Relaxed structures from a DFT study of these cases:
- bis(cyclopentadienyl)cobalt adsorbed on amorphous SiO2 with 4.1 OH per nm²
- the reaction O-H* + CoCp2 → O-Co(C5H5)* + CpH (CoCp2 = bis(cyclopentadienyl)cobalt) on amorphous SiO2 with 4.1 OH per nm²

They can include metastable forms and reference structures, such as a clean host or a free molecule. Learned potentials proposed many of the starting structures, and made any amorphous part.

A slab (C10CoH22O60Si29, net moment 1 μB), relaxed in r2SCAN+rVV10 with the first 34 atoms held:
122
Lattice="12.0481 0 0 -0.1842 12.0409 0 0 0 30" pbc="T T F"
H 6.495 8.504 6
H 1.397 2.37 6.221
H 5.891 4.253 6.189
H 11.44 11.547 6.236
O 0.269 11.59 6.618
O 0.771 2.226 6.933
O 8.161 3.645 7.092
H 10.634 4.226 7.212
Si 6.606 3.958 7.436
Si 6.571 8.685 7.449
Si 0.771 0.764 7.654
O 7.192 10.182 7.744
H 2.94 4.14 7.884
Si 9.444 3.98 8.027
O 5.941 2.668 8.148
O 7.549 7.546 8.092
O 5.076 8.57 8.086
O 2.237 0.405 8.21
O 6.488 5.182 8.481
O 9.145 0.083 8.704
O 11.695 0.874 8.784
O 9.067 5.368 8.81
O 3.884 10.753 8.875
O 9.703 2.679 8.951
Si 7.654 6.183 8.968
Si 7.948 10.878 9
Si 3.326 0.06 9.346
Si 10.2 1.178 9.301
Si 4.285 9.267 9.312
O 8.806 9.659 9.647
O 2.968 8.441 9.835
O 6.863 11.426 10.101
O 5.329 9.28 10.562
O 2.308 11.819 10.685
Si 3.013 4.299 9.329
O 3.014 5.894 9.467
O 4.472 1.164 9.661
Si 5.366 2.515 9.67
O 4.378 3.743 9.99
O 1.795 3.606 10.146
O 7.324 6.421 10.536
Si 2.849 7.024 10.578
O 6.529 2.63 10.81
O 10.361 1.102 10.902
Si 9.202 9.473 11.212
O 1.406 6.789 11.289
O 10.692 9.999 11.471
O 11.73 3.287 11.57
O 4.13 7.035 11.588
Si 1.298 3.321 11.663
O 9.006 7.96 11.716
Si 7.115 11.49 11.705
O 9.047 3.182 11.785
Si 10.456 2.361 11.926
Si 4.964 8.406 11.914
O 7.975 0.864 12.016
Si 7.613 2.433 12.007
Si 7.661 7.082 11.967
Si 2.015 0.292 12.138
O 8.183 10.358 12.1
O 1.959 1.927 12.2
O 0.339 11.799 12.374
O 6.408 7.991 12.495
O 1.71 4.578 12.642
O 5.88 11.332 12.739
Si 1.189 6.126 12.76
O 3.976 9.272 12.849
Si 11.43 10.579 12.786
O 7.952 6.041 13.164
O 0.252 9.321 13.313
O 2.783 11.648 13.262
O 10.73 1.82 13.415
O 11.737 6.13 13.391
O 7.127 2.744 13.52
O 1.974 7.192 13.72
O 10.352 11.204 13.839
Si 3.381 10.3 13.952
Si 1.183 8.489 14.346
H 3.209 2.642 14.408
Si 5.966 11.276 14.392
Si 10.309 0.668 14.474
H 8.03 10.422 14.565
Si 8.27 6.43 14.722
O 8.742 0.905 14.781
O 9.722 7.174 14.753
Si 7.399 1.835 14.87
H 0.698 3.494 14.885
Si 11.226 6.636 14.872
O 2.285 9.531 14.872
O 7.133 10.25 14.875
O 4.58 10.683 14.943
O 6.226 0.729 14.972
H 3.758 6.023 15.154
H 7.027 8.272 15.171
C 2.685 2.559 15.347
O 7.128 7.333 15.389
O 0.155 7.827 15.414
C 1.35 3.011 15.597
O 8.434 5.061 15.595
O 11.167 0.771 15.826
H 11.937 1.356 15.875
O 11.204 5.404 15.939
H 7.651 3.673 16.047
H 9.322 4.947 15.971
O 7.335 2.755 16.174
C 3.658 5.731 16.188
H 0 5.06 16.266
C 3.181 1.913 16.521
H 5.531 4.54 16.54
H 4.158 1.466 16.623
Co 2.775 3.972 16.845
H 1.736 6.687 16.822
C 4.619 4.96 16.934
C 1.092 2.784 16.979
C 2.595 6.076 17.055
C 2.222 2.082 17.536
H 0.186 3.029 17.517
C 4.137 4.804 18.244
C 2.847 5.425 18.301
H 2.31 1.759 18.562
H 4.603 4.235 19.032
H 2.201 5.454 19.166

A slab (C10CoH22O60Si29, net moment 1 μB), relaxed in r2SCAN+rVV10 with the first 34 atoms held:
122
Lattice="12.0481 0 0 -0.1842 12.0409 0 0 0 30" pbc="T T F"
H 6.495 8.504 6
H 1.397 2.37 6.221
H 5.891 4.253 6.189
H 11.44 11.547 6.236
O 0.269 11.59 6.618
O 0.771 2.226 6.933
O 8.161 3.645 7.092
H 10.634 4.226 7.212
Si 6.606 3.958 7.436
Si 6.571 8.685 7.449
Si 0.771 0.764 7.654
O 7.192 10.182 7.744
H 2.94 4.14 7.884
Si 9.444 3.98 8.027
O 5.941 2.668 8.148
O 7.549 7.546 8.092
O 5.076 8.57 8.086
O 2.237 0.405 8.21
O 6.488 5.182 8.481
O 9.145 0.083 8.704
O 11.695 0.874 8.784
O 9.067 5.368 8.81
O 3.884 10.753 8.875
O 9.703 2.679 8.951
Si 7.654 6.183 8.968
Si 7.948 10.878 9
Si 3.326 0.06 9.346
Si 10.2 1.178 9.301
Si 4.285 9.267 9.312
O 8.806 9.659 9.647
O 2.968 8.441 9.835
O 6.863 11.426 10.101
O 5.329 9.28 10.562
O 2.308 11.819 10.685
Si 3.009 4.294 9.331
O 3.01 5.89 9.464
O 4.473 1.163 9.662
Si 5.364 2.516 9.669
O 4.378 3.744 9.989
O 1.798 3.593 10.154
O 7.319 6.421 10.535
Si 2.853 7.021 10.575
O 6.532 2.632 10.805
O 10.356 1.096 10.903
Si 9.199 9.471 11.213
O 1.413 6.797 11.287
O 10.689 9.989 11.485
O 11.732 3.271 11.572
O 4.138 7.03 11.578
Si 1.3 3.314 11.674
O 9 7.959 11.714
Si 7.111 11.492 11.703
O 9.049 3.177 11.797
Si 10.457 2.353 11.93
Si 4.962 8.403 11.912
O 7.971 0.864 12.016
Si 7.61 2.434 12.004
Si 7.654 7.082 11.965
Si 2.011 0.285 12.138
O 8.183 10.362 12.104
O 1.958 1.916 12.209
O 0.335 11.785 12.374
O 6.409 8.001 12.493
O 1.697 4.578 12.638
O 5.872 11.337 12.733
Si 1.187 6.124 12.752
O 3.97 9.264 12.849
Si 11.44 10.559 12.795
O 7.935 6.045 13.165
O 11.718 6.163 13.338
O 0.258 9.307 13.332
O 2.766 11.632 13.271
O 10.731 1.801 13.418
O 7.111 2.741 13.514
O 1.978 7.169 13.729
O 10.372 11.185 13.869
Si 3.367 10.28 13.955
Si 1.18 8.451 14.364
Si 5.953 11.28 14.383
Si 10.288 0.656 14.46
H 3.902 2.715 14.532
H 7.993 10.37 14.455
Si 8.245 6.452 14.723
O 9.696 7.206 14.734
O 8.721 0.883 14.759
Si 11.19 6.618 14.828
Si 7.389 1.835 14.861
O 2.281 9.505 14.886
O 7.125 10.254 14.859
O 4.569 10.681 14.94
O 6.215 0.729 14.975
H 1.521 1.568 15.084
H 7.002 8.299 15.144
C 3.153 3.106 15.205
O 7.101 7.364 15.377
O 0.139 7.78 15.414
C 1.891 2.493 15.498
O 8.391 5.099 15.616
O 11.19 0.875 15.787
O 11.103 5.333 15.815
H 11.859 4.716 15.878
H 9.315 4.936 15.885
H 7.631 3.694 16.03
C 3.263 4.269 15.99
H 4.109 4.939 16.029
O 7.388 2.752 16.164
C 1.177 3.326 16.407
H 11.069 0.281 16.53
C 2.071 4.376 16.786
H 4.364 0.158 16.94
H 0.251 3.056 16.895
Co 2.988 2.594 17.235
H 1.87 5.149 17.513
C 4.038 0.87 17.682
H 5.766 2.265 17.835
H 1.985 0.115 18.198
C 4.788 1.964 18.172
C 2.764 0.846 18.358
C 3.936 2.684 19.055
C 2.709 1.952 19.221
H 4.185 3.607 19.558
H 1.876 2.244 19.842

A slab (C10CoH22O60Si29, net moment 1 μB), relaxed in r2SCAN+rVV10 with the first 34 atoms held:
122
Lattice="12.0481 0 0 -0.1842 12.0409 0 0 0 30" pbc="T T F"
H 6.495 8.504 6
H 1.397 2.37 6.221
H 5.891 4.253 6.189
H 11.44 11.547 6.236
O 0.269 11.59 6.618
O 0.771 2.226 6.933
O 8.161 3.645 7.092
H 10.634 4.226 7.212
Si 6.606 3.958 7.436
Si 6.571 8.685 7.449
Si 0.771 0.764 7.654
O 7.192 10.182 7.744
H 2.94 4.14 7.884
Si 9.444 3.98 8.027
O 5.941 2.668 8.148
O 7.549 7.546 8.092
O 5.076 8.57 8.086
O 2.237 0.405 8.21
O 6.488 5.182 8.481
O 9.145 0.083 8.704
O 11.695 0.874 8.784
O 9.067 5.368 8.81
O 3.884 10.753 8.875
O 9.703 2.679 8.951
Si 7.654 6.183 8.968
Si 7.948 10.878 9
Si 3.326 0.06 9.346
Si 10.2 1.178 9.301
Si 4.285 9.267 9.312
O 8.806 9.659 9.647
O 2.968 8.441 9.835
O 6.863 11.426 10.101
O 5.329 9.28 10.562
O 2.308 11.819 10.685
Si 3.017 4.297 9.327
O 3.027 5.893 9.456
O 4.473 1.162 9.661
Si 5.368 2.513 9.671
O 4.38 3.741 9.992
O 1.797 3.603 10.142
O 7.326 6.418 10.538
Si 2.849 7.02 10.568
O 6.529 2.627 10.812
O 10.359 1.102 10.903
Si 9.2 9.473 11.212
O 1.396 6.776 11.256
O 10.689 9.999 11.478
O 11.729 3.287 11.564
O 4.124 7.033 11.585
Si 1.298 3.319 11.657
O 9.006 7.96 11.716
Si 7.112 11.491 11.706
O 9.045 3.182 11.787
Si 10.455 2.363 11.926
Si 4.963 8.402 11.912
O 7.972 0.863 12.025
Si 7.611 2.434 12.012
Si 7.663 7.08 11.968
Si 2.011 0.287 12.138
O 8.178 10.356 12.099
O 1.952 1.923 12.199
O 0.338 11.789 12.382
O 6.406 7.985 12.493
O 1.71 4.58 12.631
Si 1.181 6.127 12.732
O 5.875 11.332 12.736
O 3.979 9.269 12.849
Si 11.416 10.581 12.799
O 7.96 6.046 13.17
O 2.783 11.644 13.259
O 10.733 1.828 13.417
O 11.736 6.124 13.378
O 0.216 9.32 13.353
O 7.123 2.751 13.524
O 1.966 7.21 13.671
O 10.333 11.216 13.839
Si 3.382 10.296 13.951
Si 1.18 8.482 14.349
H 3.224 2.336 14.435
Si 5.965 11.28 14.389
Si 10.308 0.679 14.48
H 8.035 10.439 14.569
Si 8.281 6.434 14.729
O 8.745 0.928 14.794
H 0.808 3.461 14.83
O 9.743 7.161 14.766
Si 7.393 1.845 14.877
Si 11.243 6.61 14.871
O 2.286 9.523 14.868
O 7.137 10.26 14.873
O 4.58 10.684 14.942
O 6.224 0.732 14.968
H 3.341 6.128 15.108
H 7.049 8.29 15.164
C 2.688 2.356 15.371
O 7.151 7.354 15.391
O 0.193 7.777 15.429
C 1.4 2.958 15.58
O 8.424 5.063 15.601
H 5.406 4.519 15.679
O 11.182 0.76 15.822
H 11.919 1.383 15.902
O 11.217 5.358 15.915
H 9.312 4.928 15.967
H 7.612 3.68 16.073
C 3.551 5.712 16.078
O 7.313 2.756 16.185
H 0.01 5.021 16.252
C 4.672 4.864 16.39
C 3.108 1.738 16.582
H 4.037 1.208 16.727
Co 2.897 3.849 16.771
C 1.095 2.822 16.96
C 2.806 5.906 17.258
H 1.912 6.501 17.368
H 0.209 3.171 17.471
C 2.167 2.079 17.576
C 4.638 4.559 17.764
H 5.325 3.913 18.288
C 3.435 5.125 18.286
H 2.219 1.816 18.621
H 3.086 5.034 19.304

A slab (C10CoH22O60Si29, net moment 1 μB), relaxed in r2SCAN+rVV10 with the first 34 atoms held:
122
Lattice="12.0481 0 0 -0.1842 12.0409 0 0 0 30" pbc="T T F"
H 6.495 8.504 6
H 1.397 2.37 6.221
H 5.891 4.253 6.189
H 11.44 11.547 6.236
O 0.269 11.59 6.618
O 0.771 2.226 6.933
O 8.161 3.645 7.092
H 10.634 4.226 7.212
Si 6.606 3.958 7.436
Si 6.571 8.685 7.449
Si 0.771 0.764 7.654
O 7.192 10.182 7.744
H 2.94 4.14 7.884
Si 9.444 3.98 8.027
O 5.941 2.668 8.148
O 7.549 7.546 8.092
O 5.076 8.57 8.086
O 2.237 0.405 8.21
O 6.488 5.182 8.481
O 9.145 0.083 8.704
O 11.695 0.874 8.784
O 9.067 5.368 8.81
O 3.884 10.753 8.875
O 9.703 2.679 8.951
Si 7.654 6.183 8.968
Si 7.948 10.878 9
Si 3.326 0.06 9.346
Si 10.2 1.178 9.301
Si 4.285 9.267 9.312
O 8.806 9.659 9.647
O 2.968 8.441 9.835
O 6.863 11.426 10.101
O 5.329 9.28 10.562
O 2.308 11.819 10.685
Si 3.017 4.297 9.327
O 3.027 5.893 9.454
O 4.473 1.162 9.661
Si 5.367 2.514 9.67
O 4.38 3.741 9.991
O 1.798 3.603 10.143
O 7.327 6.418 10.538
Si 2.851 7.019 10.566
O 6.53 2.628 10.81
O 10.359 1.102 10.903
Si 9.2 9.474 11.213
O 1.398 6.774 11.255
O 10.687 10.002 11.483
O 11.731 3.285 11.565
O 4.127 7.031 11.582
Si 1.299 3.318 11.659
O 9.007 7.961 11.717
Si 7.111 11.491 11.706
O 9.044 3.182 11.787
Si 10.454 2.363 11.926
Si 4.963 8.4 11.911
O 7.97 0.864 12.025
Si 7.61 2.435 12.01
Si 7.664 7.081 11.969
Si 2.012 0.285 12.139
O 8.178 10.357 12.1
O 1.953 1.921 12.201
O 0.34 11.787 12.386
O 6.407 7.985 12.493
O 1.712 4.578 12.633
Si 1.184 6.125 12.731
O 5.874 11.331 12.735
O 3.978 9.266 12.848
Si 11.414 10.582 12.805
O 7.962 6.047 13.171
O 2.784 11.641 13.259
O 10.729 1.828 13.417
O 11.739 6.122 13.375
O 0.209 9.319 13.362
O 7.118 2.754 13.52
O 1.969 7.21 13.669
O 10.336 11.222 13.848
Si 3.381 10.292 13.951
Si 1.178 8.478 14.352
Si 5.962 11.28 14.388
Si 10.299 0.686 14.484
H 3.262 2.264 14.46
H 8.035 10.448 14.574
Si 8.283 6.434 14.73
O 8.733 0.928 14.791
H 0.857 3.416 14.845
O 9.747 7.154 14.77
Si 7.383 1.847 14.874
Si 11.247 6.6 14.871
O 2.285 9.521 14.868
O 7.137 10.265 14.874
O 4.579 10.68 14.942
O 6.214 0.734 14.964
H 7.053 8.294 15.162
H 3.172 6.203 15.289
C 2.721 2.29 15.393
O 7.155 7.358 15.391
O 0.198 7.764 15.432
H 5.294 4.577 15.499
C 1.438 2.898 15.594
O 8.416 5.063 15.602
O 11.15 0.794 15.839
H 11.942 1.351 15.881
O 11.218 5.34 15.906
H 9.304 4.916 15.963
H 7.592 3.686 16.067
O 7.301 2.759 16.181
H 0.008 4.988 16.233
C 3.494 5.713 16.193
C 4.632 4.846 16.308
C 3.129 1.659 16.607
H 4.049 1.114 16.751
Co 2.951 3.764 16.8
C 1.138 2.776 16.979
H 0.255 3.137 17.488
C 2.867 5.757 17.451
C 2.185 1.998 17.595
C 4.772 4.446 17.664
H 1.972 6.306 17.705
H 5.527 3.78 18.049
C 3.639 4.938 18.354
H 2.226 1.729 18.639
H 3.403 4.762 19.393

A slab (C10CoH22O60Si29, net moment 1 μB), relaxed in r2SCAN+rVV10 with the first 34 atoms held:
122
Lattice="12.0481 0 0 -0.1842 12.0409 0 0 0 30" pbc="T T F"
H 6.495 8.504 6
H 1.397 2.37 6.221
H 5.891 4.253 6.189
H 11.44 11.547 6.236
O 0.269 11.59 6.618
O 0.771 2.226 6.933
O 8.161 3.645 7.092
H 10.634 4.226 7.212
Si 6.606 3.958 7.436
Si 6.571 8.685 7.449
Si 0.771 0.764 7.654
O 7.192 10.182 7.744
H 2.94 4.14 7.884
Si 9.444 3.98 8.027
O 5.941 2.668 8.148
O 7.549 7.546 8.092
O 5.076 8.57 8.086
O 2.237 0.405 8.21
O 6.488 5.182 8.481
O 9.145 0.083 8.704
O 11.695 0.874 8.784
O 9.067 5.368 8.81
O 3.884 10.753 8.875
O 9.703 2.679 8.951
Si 7.654 6.183 8.968
Si 7.948 10.878 9
Si 3.326 0.06 9.346
Si 10.2 1.178 9.301
Si 4.285 9.267 9.312
O 8.806 9.659 9.647
O 2.968 8.441 9.835
O 6.863 11.426 10.101
O 5.329 9.28 10.562
O 2.308 11.819 10.685
Si 3.017 4.297 9.327
O 3.027 5.893 9.455
O 4.473 1.162 9.661
Si 5.367 2.514 9.671
O 4.38 3.741 9.991
O 1.798 3.603 10.143
O 7.327 6.418 10.538
Si 2.85 7.019 10.567
O 6.529 2.627 10.811
O 10.359 1.102 10.903
Si 9.2 9.473 11.213
O 1.397 6.774 11.256
O 10.688 10 11.481
O 11.73 3.286 11.564
O 4.126 7.032 11.584
Si 1.298 3.318 11.658
O 9.006 7.96 11.716
Si 7.112 11.491 11.706
O 9.045 3.182 11.786
Si 10.455 2.364 11.925
Si 4.963 8.401 11.912
O 7.972 0.864 12.025
Si 7.611 2.434 12.011
Si 7.663 7.08 11.968
Si 2.011 0.286 12.139
O 8.178 10.357 12.099
O 1.952 1.922 12.2
O 0.339 11.787 12.384
O 6.407 7.986 12.492
O 1.711 4.579 12.633
Si 1.183 6.126 12.732
O 5.875 11.333 12.736
O 3.979 9.268 12.849
Si 11.415 10.581 12.802
O 7.96 6.048 13.171
O 2.783 11.642 13.259
O 10.731 1.829 13.416
O 11.738 6.123 13.377
O 0.213 9.319 13.358
O 7.122 2.753 13.522
O 1.968 7.21 13.67
O 10.334 11.219 13.844
Si 3.382 10.294 13.951
Si 1.179 8.48 14.351
Si 5.964 11.281 14.388
Si 10.306 0.683 14.482
H 3.225 2.266 14.455
H 8.036 10.447 14.575
Si 8.281 6.438 14.73
O 8.741 0.928 14.794
H 0.838 3.451 14.847
O 9.745 7.159 14.767
Si 7.39 1.846 14.876
Si 11.244 6.606 14.871
O 2.286 9.521 14.868
O 7.137 10.264 14.874
O 4.579 10.684 14.942
O 6.221 0.734 14.966
H 7.054 8.299 15.161
H 3.207 6.192 15.252
C 2.689 2.302 15.39
O 7.153 7.363 15.389
O 0.197 7.769 15.431
H 5.308 4.542 15.49
C 1.416 2.931 15.596
O 8.415 5.067 15.604
O 11.174 0.776 15.827
H 11.928 1.381 15.891
O 11.214 5.35 15.91
H 9.303 4.925 15.968
H 7.597 3.687 16.067
O 7.311 2.759 16.183
H 0.004 5.007 16.247
C 3.517 5.709 16.163
C 4.648 4.83 16.294
C 3.094 1.671 16.604
H 4.007 1.115 16.746
Co 2.943 3.781 16.789
C 1.117 2.813 16.981
C 2.891 5.789 17.419
H 0.24 3.185 17.493
C 2.16 2.03 17.596
C 4.771 4.441 17.651
H 2.005 6.358 17.662
H 5.512 3.767 18.049
C 3.639 4.959 18.33
H 2.203 1.765 18.641
H 3.396 4.799 19.37

A slab (C10CoH22O60Si29, net moment 1 μB), relaxed in r2SCAN+rVV10 with the first 34 atoms held:
122
Lattice="12.0481 0 0 -0.1842 12.0409 0 0 0 30" pbc="T T F"
H 6.495 8.504 6
H 1.397 2.37 6.221
H 5.891 4.253 6.189
H 11.44 11.547 6.236
O 0.269 11.59 6.618
O 0.771 2.226 6.933
O 8.161 3.645 7.092
H 10.634 4.226 7.212
Si 6.606 3.958 7.436
Si 6.571 8.685 7.449
Si 0.771 0.764 7.654
O 7.192 10.182 7.744
H 2.94 4.14 7.884
Si 9.444 3.98 8.027
O 5.941 2.668 8.148
O 7.549 7.546 8.092
O 5.076 8.57 8.086
O 2.237 0.405 8.21
O 6.488 5.182 8.481
O 9.145 0.083 8.704
O 11.695 0.874 8.784
O 9.067 5.368 8.81
O 3.884 10.753 8.875
O 9.703 2.679 8.951
Si 7.654 6.183 8.968
Si 7.948 10.878 9
Si 3.326 0.06 9.346
Si 10.2 1.178 9.301
Si 4.285 9.267 9.312
O 8.806 9.659 9.647
O 2.968 8.441 9.835
O 6.863 11.426 10.101
O 5.329 9.28 10.562
O 2.308 11.819 10.685
Si 3.016 4.298 9.327
O 3.025 5.894 9.458
O 4.473 1.162 9.661
Si 5.367 2.514 9.671
O 4.379 3.741 9.991
O 1.796 3.605 10.143
O 7.325 6.42 10.537
Si 2.85 7.02 10.57
O 6.529 2.628 10.812
O 10.36 1.102 10.903
Si 9.2 9.473 11.212
O 1.399 6.781 11.264
O 10.689 10 11.476
O 11.729 3.287 11.564
O 4.125 7.034 11.587
Si 1.297 3.321 11.658
O 9.006 7.96 11.717
Si 7.112 11.49 11.706
O 9.044 3.182 11.786
Si 10.454 2.363 11.925
Si 4.963 8.403 11.913
O 7.972 0.863 12.024
Si 7.611 2.434 12.011
Si 7.662 7.081 11.968
Si 2.012 0.289 12.138
O 8.179 10.356 12.099
O 1.954 1.925 12.198
O 0.337 11.794 12.378
O 6.406 7.985 12.495
O 1.708 4.58 12.635
Si 1.182 6.127 12.738
O 5.876 11.33 12.737
O 3.976 9.27 12.848
Si 11.42 10.582 12.795
O 7.959 6.042 13.166
O 0.227 9.322 13.34
O 2.782 11.645 13.26
O 10.731 1.828 13.416
O 11.735 6.128 13.378
O 7.125 2.749 13.524
O 1.966 7.205 13.684
O 10.339 11.214 13.841
Si 3.381 10.297 13.951
Si 1.18 8.485 14.348
H 3.228 2.438 14.427
Si 5.965 11.277 14.389
Si 10.309 0.678 14.478
H 8.033 10.433 14.575
Si 8.282 6.421 14.726
O 8.745 0.922 14.793
H 0.765 3.45 14.841
O 9.736 7.16 14.765
Si 7.394 1.84 14.875
Si 11.239 6.616 14.87
O 2.285 9.526 14.869
O 7.134 10.255 14.874
O 4.579 10.683 14.942
O 6.224 0.73 14.967
H 3.487 6.087 15.055
H 7.033 8.26 15.172
C 2.694 2.428 15.364
O 7.143 7.324 15.398
O 0.18 7.793 15.423
C 1.383 2.963 15.58
O 8.44 5.046 15.589
O 11.177 0.773 15.823
H 11.94 1.366 15.879
O 11.222 5.368 15.918
H 5.469 4.529 15.974
H 9.329 4.92 15.957
H 7.634 3.669 16.072
C 3.581 5.733 16.069
O 7.314 2.751 16.185
H 0.018 5.03 16.247
C 3.147 1.815 16.572
C 4.654 4.913 16.566
H 4.099 1.324 16.704
Co 2.85 3.908 16.786
C 1.103 2.813 16.968
C 2.697 5.989 17.135
H 1.8 6.589 17.105
H 0.204 3.123 17.484
C 2.192 2.085 17.569
C 4.453 4.693 17.943
C 3.197 5.278 18.279
H 2.257 1.81 18.61
H 5.07 4.086 18.586
H 2.727 5.247 19.25

A slab (H12O60Si29), relaxed in r2SCAN+rVV10 with the first 34 atoms held:
101
Lattice="12.0481 0 0 -0.1842 12.0409 0 0 0 30" pbc="T T F"
H 6.495 8.504 6
H 1.397 2.37 6.221
H 5.891 4.253 6.189
H 11.44 11.547 6.236
O 0.269 11.59 6.618
O 0.771 2.226 6.933
O 8.161 3.645 7.092
H 10.634 4.226 7.212
Si 6.606 3.958 7.436
Si 6.571 8.685 7.449
Si 0.771 0.764 7.654
O 7.192 10.182 7.744
H 2.94 4.14 7.884
Si 9.444 3.98 8.027
O 5.941 2.668 8.148
O 7.549 7.546 8.092
O 5.076 8.57 8.086
O 2.237 0.405 8.21
O 6.488 5.182 8.481
O 9.145 0.083 8.704
O 11.695 0.874 8.784
O 9.067 5.368 8.81
O 3.884 10.753 8.875
O 9.703 2.679 8.951
Si 7.654 6.183 8.968
Si 7.948 10.878 9
Si 3.326 0.06 9.346
Si 10.2 1.178 9.301
Si 4.285 9.267 9.312
O 8.806 9.659 9.647
O 2.968 8.441 9.835
O 6.863 11.426 10.101
O 5.329 9.28 10.562
O 2.308 11.819 10.685
Si 3.011 4.297 9.331
O 3.008 5.893 9.459
O 4.473 1.164 9.661
Si 5.362 2.517 9.668
O 4.383 3.749 9.987
O 1.806 3.591 10.156
O 7.315 6.427 10.53
Si 2.849 7.02 10.575
O 6.526 2.622 10.813
O 10.337 1.09 10.904
Si 9.201 9.467 11.212
O 1.411 6.788 11.286
O 10.686 9.997 11.485
O 11.731 3.263 11.551
O 4.14 7.025 11.572
Si 1.3 3.314 11.675
O 8.999 7.959 11.713
Si 7.106 11.482 11.702
O 9.042 3.174 11.779
Si 10.455 2.356 11.919
Si 4.963 8.397 11.91
Si 7.61 2.436 12.005
Si 7.655 7.077 11.965
Si 2.011 0.286 12.14
O 7.944 0.858 12.064
O 8.188 10.363 12.105
O 1.959 1.918 12.218
O 0.328 11.799 12.364
O 6.41 7.997 12.496
O 1.688 4.575 12.644
O 5.861 11.292 12.716
Si 1.171 6.124 12.757
O 3.966 9.252 12.848
Si 11.44 10.569 12.792
O 7.939 6.019 13.14
O 11.71 6.172 13.345
O 0.265 9.324 13.325
O 2.762 11.62 13.267
O 10.714 1.815 13.409
O 7.139 2.762 13.53
O 1.972 7.173 13.723
O 10.374 11.201 13.873
Si 3.36 10.269 13.953
H 7.968 10.254 14.347
Si 1.169 8.451 14.361
Si 5.954 11.225 14.362
Si 10.332 0.674 14.476
Si 8.275 6.367 14.711
O 9.695 7.167 14.725
Si 7.395 1.806 14.827
O 7.138 10.218 14.839
O 6.251 0.683 14.937
O 8.781 0.964 14.856
Si 11.2 6.597 14.863
O 2.274 9.503 14.886
O 4.567 10.665 14.937
H 6.992 8.168 15.19
O 7.111 7.234 15.406
O 0.128 7.799 15.41
O 8.567 5.015 15.536
O 11.267 0.874 15.777
H 7.905 4.347 15.782
O 11.309 5.354 15.878
H 10.47 4.886 16
O 7.248 2.813 16.097
H 11.549 0.102 16.268
H 7.193 2.44 16.978

A slab (C5CoH16O60Si29, net moment 3 μB), relaxed in r2SCAN+rVV10 with the first 34 atoms held:
111
Lattice="12.0481 0 0 -0.1842 12.0409 0 0 0 30" pbc="T T F"
H 6.495 8.504 6
H 1.397 2.37 6.221
H 5.891 4.253 6.189
H 11.44 11.547 6.236
O 0.269 11.59 6.618
O 0.771 2.226 6.933
O 8.161 3.645 7.092
H 10.634 4.226 7.212
Si 6.606 3.958 7.436
Si 6.571 8.685 7.449
Si 0.771 0.764 7.654
O 7.192 10.182 7.744
H 2.94 4.14 7.884
Si 9.444 3.98 8.027
O 5.941 2.668 8.148
O 7.549 7.546 8.092
O 5.076 8.57 8.086
O 2.237 0.405 8.21
O 6.488 5.182 8.481
O 9.145 0.083 8.704
O 11.695 0.874 8.784
O 9.067 5.368 8.81
O 3.884 10.753 8.875
O 9.703 2.679 8.951
Si 7.654 6.183 8.968
Si 7.948 10.878 9
Si 3.326 0.06 9.346
Si 10.2 1.178 9.301
Si 4.285 9.267 9.312
O 8.806 9.659 9.647
O 2.968 8.441 9.835
O 6.863 11.426 10.101
O 5.329 9.28 10.562
O 2.308 11.819 10.685
Si 3.019 4.297 9.33
O 3.021 5.892 9.462
O 4.469 1.164 9.659
Si 5.363 2.512 9.664
O 4.388 3.747 9.993
O 1.812 3.59 10.148
O 7.315 6.421 10.533
Si 2.847 7.021 10.574
O 6.534 2.603 10.793
O 10.348 1.096 10.902
Si 9.193 9.47 11.218
O 1.402 6.786 11.271
O 11.732 3.28 11.53
O 10.667 10.012 11.522
O 4.131 7.031 11.583
O 9.04 3.183 11.75
Si 1.298 3.32 11.663
O 8.999 7.956 11.713
Si 7.105 11.489 11.703
Si 10.453 2.375 11.903
Si 4.963 8.402 11.913
Si 7.615 2.43 11.989
Si 7.658 7.072 11.967
Si 2.001 0.285 12.138
O 7.969 0.855 12.06
O 8.163 10.349 12.105
O 1.953 1.923 12.215
O 0.321 11.803 12.378
O 6.404 7.982 12.499
O 1.693 4.583 12.631
Si 1.17 6.132 12.748
O 5.854 11.321 12.713
Si 11.402 10.606 12.835
O 3.978 9.264 12.855
O 7.941 6.016 13.148
O 2.761 11.631 13.267
O 10.713 1.861 13.4
O 11.715 6.156 13.352
O 0.206 9.358 13.402
O 7.111 2.782 13.483
O 1.96 7.205 13.696
H 4.914 5.07 13.754
O 10.327 11.277 13.881
Si 3.367 10.282 13.957
H 3.706 2.698 14.119
Si 1.157 8.466 14.376
H 8.005 10.36 14.437
Si 5.957 11.276 14.362
Si 10.305 0.747 14.494
C 4.418 4.744 14.657
Si 8.288 6.361 14.718
O 9.71 7.157 14.736
O 7.137 10.267 14.849
O 6.251 0.736 14.914
O 8.782 1.112 14.911
Si 7.36 1.912 14.861
C 3.793 3.486 14.852
Si 11.212 6.577 14.871
O 2.286 9.503 14.884
O 4.572 10.699 14.936
H 7.054 8.199 15.176
O 7.128 7.259 15.394
O 0.156 7.757 15.432
O 8.564 5.02 15.563
O 11.291 0.804 15.774
H 7.947 4.274 15.761
O 11.28 5.31 15.869
C 4.352 5.468 15.872
H 10.396 4.929 16.006
H 4.783 6.443 16.044
O 7.132 2.914 16.09
C 3.328 3.427 16.194
H 11.29 1.602 16.305
Co 5.425 3.6 16.311
H 2.791 2.605 16.643
C 3.679 4.661 16.831
H 3.445 4.944 17.846
